Relaxed structures from a DFT study of F in place of O at the head-to-tail 90° domain wall on (101) in tetragonal PbTiO3

They can include metastable forms and reference structures, such as a clean host or a free molecule. Learned potentials proposed many of the starting structures, and made any amorphous part.

The defect with the wall at one place (FO155Pb52Ti52, charge +1), relaxed in r2SCAN+rVV10:
260
Lattice="5.7218 7.7498 0 -5.7218 7.7498 0 2.3966 -0.0001 37.0891" pbc="T T T"
O 1.12 1.938 0.404
O 1.12 5.813 0.404
O 1.12 9.688 0.404
O 1.12 13.563 0.404
O -1.731 5.813 0.462
O 3.991 5.813 0.462
O -1.731 9.688 0.462
O 3.991 9.688 0.462
O -0.28 3.875 1.829
O -0.28 7.75 1.829
O 5.442 7.75 1.829
O -0.28 11.625 1.829
Ti -0.469 1.938 2.086
Ti -0.469 5.813 2.086
Ti -0.469 9.688 2.086
Ti -0.469 13.563 2.086
Pb 2.295 3.876 2.213
Pb -3.427 7.751 2.213
Pb 2.294 7.751 2.213
Pb 2.294 11.625 2.213
O 1.07 1.938 3.265
O -1.79 5.813 3.279
O 1.07 5.813 3.265
O 3.932 5.813 3.279
O -1.79 9.688 3.279
O 1.07 9.688 3.265
O 3.932 9.688 3.279
O 1.07 13.563 3.265
O 2.391 3.876 4.682
O -3.331 7.75 4.682
O 2.39 7.75 4.682
O 2.391 11.625 4.682
Ti -3.583 5.813 4.945
Ti 2.139 5.813 4.945
Ti -3.583 9.688 4.945
Ti 2.139 9.688 4.945
Pb -0.839 7.751 5.05
Pb -0.839 3.875 5.05
Pb 4.882 7.751 5.051
Pb -0.839 11.626 5.05
O 0.834 1.938 6.13
O -2.021 5.813 6.121
O 0.833 5.813 6.129
O 3.701 5.814 6.122
O -2.02 9.688 6.121
O 0.833 9.688 6.129
O 3.701 9.687 6.122
O 0.834 13.563 6.13
O -0.71 3.875 7.547
O -0.709 7.751 7.547
O 5.013 7.751 7.548
O -0.71 11.626 7.547
Ti -0.972 5.813 7.796
Ti 4.75 5.813 7.797
Ti -0.972 9.688 7.795
Ti 4.749 9.688 7.797
Pb 1.769 3.874 7.911
Pb -3.953 7.751 7.912
Pb 1.77 7.751 7.91
Pb 1.769 11.627 7.911
O 0.599 1.939 8.979
O -2.271 5.813 8.988
O 0.6 5.812 8.977
O 3.45 5.814 8.989
O -2.271 9.688 8.988
O 0.6 9.689 8.976
O 3.45 9.688 8.989
O 0.599 13.562 8.979
O 1.907 3.876 10.406
O -3.817 7.751 10.405
O 1.906 7.751 10.402
O 1.907 11.626 10.406
Ti 1.639 1.938 10.656
Ti 1.641 5.813 10.651
Ti 1.641 9.689 10.651
Ti 1.639 13.564 10.656
Pb -1.34 3.879 10.752
Pb -1.342 7.751 10.752
Pb 4.381 7.751 10.754
Pb -1.34 11.623 10.752
O 0.341 1.938 11.85
O -2.505 5.814 11.83
O 0.341 5.813 11.842
O 3.218 5.817 11.831
O -2.505 9.687 11.83
O 0.341 9.689 11.842
O 3.217 9.684 11.831
O 0.341 13.564 11.85
O -1.195 3.874 13.256
O -1.192 7.751 13.26
O 4.533 7.751 13.272
O -1.195 11.628 13.256
Ti -1.451 5.814 13.496
Ti 4.27 5.809 13.491
Ti -1.451 9.688 13.496
Ti 4.27 9.693 13.491
Pb 1.279 3.871 13.62
Pb -4.438 7.751 13.623
Pb 1.27 7.751 13.602
Pb 1.279 11.631 13.62
O 0.116 1.945 14.692
O -2.746 5.805 14.697
O 0.119 5.804 14.683
O 2.977 5.819 14.7
O -2.745 9.697 14.697
O 0.119 9.698 14.683
O 2.977 9.683 14.699
O 0.116 13.558 14.692
O 1.421 3.876 16.13
O -4.313 7.751 16.11
O 1.419 7.751 16.086
O 1.421 11.626 16.13
Pb 3.868 7.751 16.339
Ti 1.132 1.931 16.387
Pb 3.876 3.841 16.417
Ti 1.158 5.814 16.369
Pb -1.838 7.751 16.442
Ti 1.158 9.688 16.369
Pb 3.876 11.661 16.417
Ti 1.132 13.571 16.387
O -3 5.819 17.539
O -0.157 5.818 17.543
O 2.74 5.854 17.543
O 2.74 9.648 17.543
O -3 9.683 17.539
O -0.157 9.684 17.543
O -0.184 1.91 17.562
O -0.184 13.593 17.562
O -1.693 7.751 18.95
O 4.015 3.856 18.961
F 3.988 7.751 18.979
O 4.015 11.646 18.961
Ti 3.834 5.683 19.2
Ti -1.892 5.848 19.224
Ti -1.892 9.653 19.224
Ti 3.834 9.819 19.2
Pb 0.878 3.888 19.332
Pb 0.867 7.751 19.319
Pb 0.878 11.613 19.332
Pb 6.662 7.75 19.352
O 5.349 5.855 20.341
O 5.349 9.647 20.342
O 2.481 1.916 20.4
O -0.354 5.817 20.359
O 2.491 5.794 20.38
O -0.354 9.684 20.359
O 2.49 9.708 20.38
O 2.481 13.586 20.4
O 0.988 3.868 21.753
O 1.015 7.751 21.765
O 6.735 7.751 21.777
O 0.988 11.633 21.753
Ti 0.995 5.815 22.049
Ti 0.995 9.686 22.049
Ti 0.995 1.938 22.056
Ti 0.995 13.563 22.056
Pb 3.846 3.872 22.197
Pb -1.877 7.75 22.198
Pb 3.848 7.749 22.172
Pb 3.846 11.628 22.197
O 2.417 1.946 23.205
O -0.446 5.815 23.227
O 2.421 5.8 23.194
O 5.268 5.815 23.222
O -0.445 9.686 23.227
O 2.421 9.701 23.194
O 5.268 9.686 23.223
O 2.416 13.555 23.205
O 3.902 3.875 24.619
O -1.825 7.75 24.619
O 3.89 7.75 24.605
O 3.902 11.626 24.619
Ti -1.607 5.812 24.911
Ti 4.113 5.815 24.903
Ti -1.607 9.688 24.91
Ti 4.112 9.685 24.903
Pb 1.356 3.875 25.035
Pb 1.356 7.75 25.033
Pb 7.076 7.75 25.038
Pb 1.355 11.625 25.035
O 2.573 1.939 26.071
O -0.286 5.814 26.079
O 2.571 5.814 26.066
O 5.434 5.819 26.073
O -0.286 9.687 26.079
O 2.57 9.687 26.066
O 5.434 9.682 26.073
O 2.573 13.562 26.071
O 1.266 3.875 27.489
O 1.266 7.75 27.489
O 6.99 7.75 27.491
O 1.266 11.625 27.489
Ti 1.513 1.938 27.775
Ti 1.511 5.813 27.772
Ti 1.511 9.687 27.772
Ti 1.513 13.562 27.775
Pb 4.486 3.876 27.902
Pb -1.236 7.75 27.903
Pb 4.485 7.75 27.902
Pb 4.486 11.624 27.902
O 2.827 1.939 28.944
O -0.044 5.812 28.937
O 2.826 5.813 28.94
O 5.677 5.813 28.937
O -0.044 9.688 28.937
O 2.826 9.688 28.94
O 5.678 9.687 28.937
O 2.827 13.561 28.944
O 4.379 3.875 30.362
O -1.343 7.75 30.363
O 4.379 7.75 30.362
O 4.379 11.625 30.362
Ti -1.094 5.812 30.64
Ti 4.628 5.813 30.64
Ti -1.094 9.688 30.64
Ti 4.628 9.687 30.64
Pb 1.883 3.876 30.763
Pb 1.883 7.75 30.762
Pb 7.606 7.75 30.764
Pb 1.884 11.625 30.763
O 3.067 1.938 31.804
O 0.221 5.812 31.81
O 3.067 5.813 31.803
O 5.943 5.813 31.81
O 0.221 9.688 31.81
O 3.066 9.687 31.803
O 5.943 9.687 31.81
O 3.067 13.562 31.804
O 1.766 3.875 33.229
O 1.766 7.75 33.229
O 7.488 7.75 33.23
O 1.766 11.625 33.229
Ti 2.005 1.938 33.502
Ti 2.005 5.813 33.502
Ti 2.005 9.688 33.502
Ti 2.005 13.562 33.502
Pb 4.99 3.875 33.616
Pb -0.732 7.75 33.616
Pb 4.99 7.75 33.616
Pb 4.99 11.625 33.616
O 3.324 1.938 34.68
O 0.447 5.813 34.664
O 3.324 5.813 34.68
O 6.169 5.813 34.665
O 0.447 9.687 34.664
O 3.324 9.687 34.68
O 6.169 9.687 34.665
O 3.324 13.562 34.68
O 4.849 3.875 36.076
O -0.873 7.75 36.076
O 4.849 7.75 36.076
O 4.849 11.625 36.076
Pb 2.282 3.876 36.443
Ti -0.695 5.813 36.358
Ti 5.027 5.813 36.358
Pb 2.282 7.75 36.443
Pb 8.004 7.75 36.443
Ti -0.695 9.688 36.358
Ti 5.027 9.688 36.358
Pb 2.282 11.625 36.443

The defect with the wall at one place (FO155Pb52Ti52, charge +1), relaxed in r2SCAN+rVV10:
260
Lattice="5.7218 7.7498 0 -5.7218 7.7498 0 2.1353 -0.0001 37.0891" pbc="T T T"
O 1.12 1.938 0.405
O 1.12 5.813 0.405
O 1.12 9.688 0.405
O 1.12 13.563 0.405
O -1.731 5.813 0.463
O 3.991 5.813 0.463
O -1.731 9.688 0.463
O 3.991 9.688 0.463
O -0.28 3.875 1.83
O -0.28 7.75 1.83
O 5.442 7.75 1.83
O -0.28 11.625 1.83
Ti -0.469 1.938 2.084
Ti -0.469 5.813 2.084
Ti -0.469 9.688 2.084
Ti -0.47 13.563 2.084
Pb 2.293 3.875 2.211
Pb -3.428 7.75 2.211
Pb 2.293 7.75 2.211
Pb 2.293 11.625 2.211
O 1.07 1.938 3.264
O -1.79 5.813 3.279
O 1.07 5.813 3.264
O 3.932 5.813 3.279
O -1.79 9.688 3.279
O 1.07 9.688 3.264
O 3.932 9.688 3.279
O 1.07 13.563 3.264
O 2.39 3.875 4.681
O -3.332 7.75 4.681
O 2.389 7.75 4.681
O 2.39 11.625 4.681
Ti -3.585 5.813 4.942
Ti 2.136 5.813 4.942
Ti -3.585 9.688 4.942
Ti 2.136 9.688 4.942
Pb -0.842 3.875 5.046
Pb -0.841 7.75 5.045
Pb 4.88 7.75 5.046
Pb -0.842 11.626 5.046
O 0.832 1.938 6.128
O -2.022 5.813 6.118
O 0.831 5.812 6.127
O 3.699 5.813 6.119
O -2.022 9.688 6.118
O 0.831 9.688 6.127
O 3.699 9.687 6.119
O 0.832 13.563 6.128
O -0.713 3.875 7.544
O -0.712 7.75 7.544
O 5.009 7.75 7.546
O -0.713 11.626 7.544
Ti -0.977 1.938 7.793
Ti -0.976 5.813 7.791
Ti -0.976 9.688 7.791
Ti -0.977 13.563 7.793
Pb 1.764 3.874 7.905
Pb -3.958 7.75 7.907
Pb 1.765 7.75 7.905
Pb 1.764 11.627 7.906
O 0.594 1.939 8.976
O -2.276 5.813 8.983
O 0.596 5.811 8.973
O 3.445 5.813 8.985
O -2.276 9.688 8.983
O 0.596 9.689 8.973
O 3.445 9.687 8.985
O 0.595 13.562 8.976
O 1.902 3.875 10.402
O -3.823 7.75 10.401
O 1.9 7.75 10.398
O 1.902 11.626 10.402
Ti 1.634 5.812 10.645
Ti 1.634 9.689 10.645
Ti 1.633 1.938 10.65
Pb -1.347 3.879 10.745
Pb -1.349 7.75 10.744
Pb 4.374 7.75 10.746
Pb -1.347 11.622 10.745
Ti 1.633 13.563 10.65
O 0.335 1.937 11.845
O -2.511 5.814 11.823
O 0.335 5.812 11.838
O 3.212 5.817 11.824
O -2.511 9.687 11.823
O 0.335 9.688 11.838
O 3.212 9.684 11.824
O 0.335 13.564 11.845
O -1.201 3.874 13.249
O -1.201 11.627 13.249
O -1.198 7.75 13.255
O 4.527 7.751 13.267
Ti -1.458 5.813 13.487
Ti 4.263 5.809 13.482
Ti -1.458 9.688 13.487
Ti 4.263 9.692 13.482
Pb 1.272 3.87 13.613
Pb -4.445 7.751 13.616
Pb 1.263 7.751 13.594
Pb 1.272 11.631 13.613
O 0.107 1.945 14.686
O -2.753 5.805 14.688
O 0.111 5.803 14.677
O 2.97 5.817 14.69
O -2.753 9.697 14.688
O 0.111 9.698 14.677
O 2.97 9.684 14.69
O 0.108 13.557 14.686
O 1.415 3.875 16.123
O -4.32 7.751 16.103
O 1.413 7.751 16.078
O 1.415 11.626 16.124
Pb 3.859 7.751 16.326
Ti 1.12 1.931 16.378
Pb -1.854 3.911 16.407
Ti 1.148 5.814 16.36
Pb -1.845 7.751 16.433
Ti 1.148 9.688 16.36
Pb -1.854 11.591 16.406
Ti 1.121 13.571 16.378
O -3.006 5.821 17.527
O -0.16 5.819 17.538
O 2.736 5.854 17.529
O 2.736 9.647 17.529
O -3.006 9.681 17.527
O -0.16 9.682 17.538
O -0.188 1.909 17.558
O -0.188 13.593 17.558
O -1.704 7.751 18.946
O -1.72 3.898 18.955
F 3.982 7.751 18.973
O -1.719 11.604 18.955
Ti 3.8 5.683 19.185
Ti -1.934 5.848 19.21
Ti -1.934 9.653 19.21
Ti 3.8 9.818 19.185
Pb 0.833 3.893 19.339
Pb 0.823 7.751 19.328
Pb 0.833 11.608 19.339
Pb 6.621 7.75 19.36
O 2.454 1.914 20.377
O -0.381 5.816 20.368
O 2.471 5.794 20.354
O 5.325 5.852 20.353
O 5.325 9.65 20.353
O -0.381 9.685 20.368
O 2.471 9.707 20.354
O 2.454 13.588 20.377
O 0.915 3.869 21.767
O 0.936 7.75 21.78
O 6.66 7.751 21.788
O 0.914 11.632 21.767
Ti 0.75 1.937 22.075
Ti 0.75 5.814 22.077
Ti 0.75 9.687 22.077
Ti 0.75 13.564 22.075
Pb 3.507 3.871 22.19
Pb -2.212 7.75 22.195
Pb 3.509 7.75 22.168
Pb 3.508 11.629 22.19
O 2.255 1.944 23.205
O 2.262 5.801 23.193
O 2.262 9.7 23.193
O 2.255 13.557 23.205
O -0.61 5.815 23.261
O 5.105 5.815 23.253
O -0.61 9.686 23.262
O 5.105 9.687 23.253
O 3.671 3.875 24.63
O -2.057 7.751 24.632
O 3.659 7.751 24.614
O 3.67 11.626 24.63
Ti -1.877 5.812 24.913
Ti 3.844 5.815 24.904
Ti -1.877 9.689 24.913
Ti 3.843 9.686 24.904
Pb 1.075 3.873 25.047
Pb 1.076 7.75 25.046
Pb 6.795 7.751 25.048
Pb 1.075 11.628 25.047
O 2.317 1.939 26.077
O -0.544 5.814 26.087
O 2.315 5.814 26.071
O 5.177 5.819 26.078
O -0.543 9.687 26.087
O 2.315 9.687 26.071
O 5.177 9.682 26.078
O 2.317 13.562 26.077
O 1.004 3.875 27.491
O 1.005 7.75 27.491
O 6.728 7.751 27.493
O 1.004 11.626 27.491
Ti 1.248 1.938 27.779
Ti 1.246 5.813 27.776
Ti 1.246 9.688 27.776
Ti 1.248 13.563 27.779
Pb 4.221 3.877 27.899
Pb -1.5 7.75 27.9
Pb 4.22 7.751 27.898
Pb 4.221 11.624 27.899
O 2.564 1.939 28.947
O -0.305 5.813 28.942
O 2.563 5.813 28.943
O 5.416 5.814 28.941
O -0.305 9.688 28.942
O 2.563 9.688 28.943
O 5.416 9.688 28.941
O 2.564 13.562 28.947
O 4.117 3.876 30.366
O -1.605 7.751 30.367
O 4.116 7.751 30.366
O 4.117 11.625 30.366
Ti -1.354 5.813 30.642
Ti 4.368 5.813 30.642
Ti -1.354 9.688 30.642
Ti 4.368 9.688 30.642
Pb 1.624 3.876 30.764
Pb 1.624 7.751 30.764
Pb 7.346 7.75 30.765
Pb 1.624 11.625 30.764
O 2.806 1.939 31.807
O -0.04 5.813 31.814
O 2.805 5.813 31.806
O 5.682 5.814 31.813
O -0.04 9.688 31.814
O 2.805 9.688 31.806
O 5.681 9.688 31.813
O 2.806 13.563 31.807
O 1.506 3.876 33.233
O 1.505 7.751 33.233
O 7.228 7.75 33.233
O 1.505 11.625 33.233
Ti 1.746 1.938 33.504
Ti 1.746 5.813 33.504
Ti 1.745 9.688 33.504
Ti 1.746 13.563 33.504
Pb 4.731 3.876 33.616
Pb -0.991 7.75 33.616
Pb 4.731 7.75 33.616
Pb 4.731 11.625 33.616
O 3.064 1.938 34.683
O 0.187 5.813 34.667
O 3.064 5.813 34.682
O 5.909 5.813 34.667
O 0.187 9.688 34.667
O 3.064 9.688 34.682
O 5.909 9.688 34.667
O 3.064 13.563 34.683
O 4.588 3.876 36.078
O -1.134 7.75 36.078
O 4.588 7.75 36.078
O 4.588 11.625 36.078
Pb 2.022 3.875 36.442
Ti -0.956 5.813 36.358
Ti 4.766 5.813 36.358
Pb 2.022 7.75 36.442
Pb 7.744 7.75 36.442
Ti -0.956 9.688 36.358
Ti 4.766 9.688 36.358
Pb 2.022 11.625 36.442

The defect with the wall at one place (FO155Pb52Ti52, charge +1), relaxed in r2SCAN+rVV10:
260
Lattice="5.7218 7.7498 0 -5.7218 7.7498 0 2.6089 -0.0001 37.0891" pbc="T T T"
O 1.327 1.938 0.404
O 1.327 5.813 0.404
O 1.327 9.688 0.404
O 1.327 13.563 0.404
O -1.525 5.813 0.463
O 4.197 5.813 0.463
O -1.525 9.688 0.463
O 4.197 9.688 0.463
O -0.076 3.876 1.83
O -0.075 7.75 1.83
O 5.647 7.75 1.83
O -0.075 11.625 1.83
Ti -0.265 1.938 2.084
Ti -0.265 5.813 2.084
Ti -0.265 9.688 2.084
Ti -0.265 13.563 2.084
Pb 2.5 3.876 2.211
Pb -3.222 7.75 2.211
Pb 2.5 7.75 2.211
Pb 2.5 11.625 2.211
O 1.273 1.938 3.265
O -1.586 5.813 3.279
O 1.273 5.813 3.265
O 4.136 5.813 3.279
O -1.586 9.688 3.279
O 1.273 9.688 3.265
O 4.136 9.688 3.279
O 1.273 13.563 3.265
O 2.59 3.876 4.683
O -3.132 7.75 4.683
O 2.59 7.75 4.683
O 2.59 11.625 4.683
Ti -3.387 5.813 4.944
Ti 2.335 5.813 4.944
Ti -3.387 9.688 4.944
Ti 2.335 9.688 4.944
Pb -0.643 3.875 5.047
Pb -0.643 7.75 5.047
Pb 5.079 7.75 5.048
Pb -0.643 11.626 5.047
O 1.03 1.938 6.13
O -1.824 5.813 6.121
O 1.03 5.813 6.13
O 3.897 5.814 6.122
O -1.824 9.688 6.121
O 1.03 9.688 6.13
O 3.897 9.687 6.122
O 1.03 13.563 6.13
O -0.518 3.875 7.548
O -0.517 7.75 7.548
O 5.205 7.75 7.55
O -0.518 11.626 7.548
Ti -0.784 1.938 7.796
Ti -0.783 5.813 7.795
Ti -0.783 9.688 7.795
Ti -0.784 13.563 7.796
Pb 1.957 3.874 7.909
Pb -3.765 7.751 7.91
Pb 1.958 7.751 7.909
Pb 1.957 11.627 7.909
O 0.788 1.939 8.98
O -2.082 5.813 8.987
O 0.789 5.812 8.978
O 3.639 5.814 8.989
O -2.082 9.688 8.987
O 0.789 9.689 8.978
O 3.639 9.687 8.989
O 0.788 13.562 8.98
O 2.093 3.875 10.408
O -3.631 7.751 10.407
O 2.091 7.751 10.405
O 2.093 11.626 10.408
Ti 1.823 1.938 10.655
Pb -1.158 3.878 10.749
Ti 1.824 5.813 10.651
Pb -1.159 7.751 10.748
Ti 1.824 9.689 10.651
Pb -1.158 11.623 10.749
Ti 1.823 13.563 10.655
Pb 4.563 7.751 10.751
O -2.32 5.814 11.829
O 0.525 5.812 11.845
O 3.402 5.817 11.831
O -2.32 9.687 11.829
O 0.525 9.689 11.845
O 3.402 9.684 11.831
O 0.526 1.937 11.851
O 0.526 13.564 11.851
O -1.013 3.874 13.257
O -1.011 7.751 13.262
O 4.714 7.751 13.274
O -1.013 11.627 13.257
Ti -1.27 5.813 13.494
Ti 4.45 5.809 13.491
Ti -1.27 9.688 13.493
Ti 4.45 9.692 13.491
Pb 1.457 3.87 13.618
Pb -4.261 7.751 13.62
Pb 1.449 7.751 13.602
Pb 1.457 11.631 13.618
O 0.296 1.945 14.693
O -2.567 5.804 14.694
O 0.297 5.803 14.686
O 3.155 5.818 14.698
O -2.567 9.697 14.694
O 0.297 9.698 14.686
O 3.155 9.683 14.698
O 0.296 13.557 14.693
O 1.599 3.876 16.131
O -4.136 7.751 16.11
O 1.594 7.751 16.088
O 1.599 11.625 16.131
Pb 4.048 7.751 16.335
Ti 1.316 1.931 16.387
Pb -1.666 3.914 16.405
Ti 1.34 5.813 16.371
Pb -1.659 7.751 16.432
Ti 1.341 9.688 16.371
Pb -1.666 11.587 16.405
Ti 1.316 13.571 16.387
O -2.818 5.818 17.532
O 0.023 5.817 17.55
O 2.92 5.856 17.54
O 2.92 9.645 17.54
O -2.818 9.683 17.532
O 0.023 9.684 17.55
O -0.004 1.909 17.566
O -0.004 13.592 17.566
O -1.51 3.894 18.947
O -1.495 7.751 18.936
O -1.51 11.607 18.947
F 4.187 7.751 18.967
Ti 4.078 5.679 19.184
Ti -1.641 5.85 19.213
Ti -1.642 9.651 19.213
Ti 4.078 9.822 19.184
Pb 1.139 3.882 19.324
Pb 1.128 7.75 19.308
Pb 6.913 7.75 19.341
Pb 1.139 11.619 19.324
O -0.145 5.815 20.341
O 5.557 5.854 20.319
O 5.557 9.647 20.319
O -0.145 9.687 20.341
O 2.702 1.918 20.395
O 2.704 5.801 20.375
O 2.704 9.7 20.375
O 2.702 13.583 20.395
O 1.266 3.868 21.752
O 1.281 7.751 21.762
O 7 7.75 21.776
O 1.266 11.633 21.752
Ti 1.457 5.814 22.038
Ti 1.457 9.687 22.038
Ti 1.454 1.938 22.055
Ti 1.454 13.563 22.055
Pb 4.409 3.869 22.197
Pb -1.306 7.75 22.196
Pb 4.413 7.75 22.166
Pb 4.409 11.632 22.197
O 2.786 1.944 23.225
O -0.072 5.812 23.212
O 2.786 5.804 23.212
O 5.644 5.813 23.209
O -0.072 9.689 23.212
O 2.786 9.697 23.212
O 5.643 9.688 23.209
O 2.786 13.557 23.225
O 4.333 3.876 24.629
O -1.389 7.75 24.63
O 4.326 7.75 24.619
O 4.333 11.625 24.629
Ti -1.153 5.812 24.919
Ti 4.567 5.816 24.914
Ti -1.152 9.688 24.919
Ti 4.567 9.685 24.914
Pb 1.818 3.877 25.041
Pb -3.904 7.75 25.045
Pb 1.818 7.75 25.036
Pb 1.818 11.624 25.041
O 3.018 1.938 26.08
O 0.165 5.813 26.084
O 3.015 5.814 26.075
O 5.884 5.818 26.079
O 0.165 9.688 26.084
O 3.015 9.687 26.075
O 5.884 9.683 26.079
O 3.018 13.563 26.08
O 1.71 3.875 27.5
O 1.71 7.75 27.499
O 7.434 7.75 27.502
O 1.71 11.626 27.5
Ti 1.958 1.938 27.781
Ti 1.956 5.814 27.778
Ti 1.955 9.687 27.778
Ti 1.958 13.563 27.781
Pb -0.791 3.874 27.908
Pb -0.791 7.75 27.908
Pb 4.931 7.75 27.908
Pb -0.791 11.627 27.908
O 0.396 5.813 28.943
O 3.269 5.813 28.949
O 6.118 5.813 28.943
O 0.396 9.688 28.943
O 3.269 9.687 28.949
O 6.118 9.688 28.943
O 3.269 1.939 28.953
O 3.269 13.562 28.953
O 4.815 3.876 30.367
O -0.907 7.75 30.368
O 4.815 7.75 30.367
O 4.815 11.625 30.367
Ti -0.66 5.813 30.642
Ti 5.062 5.813 30.642
Ti -0.66 9.688 30.642
Ti 5.062 9.688 30.642
Pb 2.318 3.876 30.764
Pb -3.404 7.75 30.765
Pb 2.318 7.75 30.764
Pb 2.318 11.625 30.764
O 3.5 1.938 31.809
O 0.654 5.813 31.815
O 3.499 5.813 31.808
O 6.376 5.813 31.815
O 0.654 9.688 31.815
O 3.499 9.688 31.808
O 6.376 9.688 31.815
O 3.5 13.563 31.809
O 2.193 3.876 33.232
O 2.192 7.75 33.232
O 7.915 7.75 33.232
O 2.193 11.625 33.232
Ti 2.431 1.938 33.502
Ti 2.431 5.813 33.502
Ti 2.431 9.688 33.502
Ti 2.431 13.563 33.502
Pb -0.305 3.875 33.615
Pb -0.305 7.75 33.615
Pb 5.417 7.75 33.615
Pb -0.305 11.625 33.615
O 3.748 1.938 34.683
O 0.871 5.813 34.666
O 3.747 5.813 34.683
O 6.593 5.813 34.666
O 0.871 9.688 34.666
O 3.748 9.688 34.683
O 6.593 9.688 34.666
O 3.748 13.563 34.683
O 5.269 3.875 36.077
O -0.453 7.75 36.077
O 5.268 7.75 36.077
O 5.269 11.625 36.077
Pb 2.706 3.875 36.441
Ti -0.274 5.813 36.357
Ti 5.448 5.813 36.357
Pb -3.016 7.75 36.441
Pb 2.706 7.75 36.441
Ti -0.274 9.688 36.357
Ti 5.448 9.688 36.357
Pb 2.706 11.625 36.441
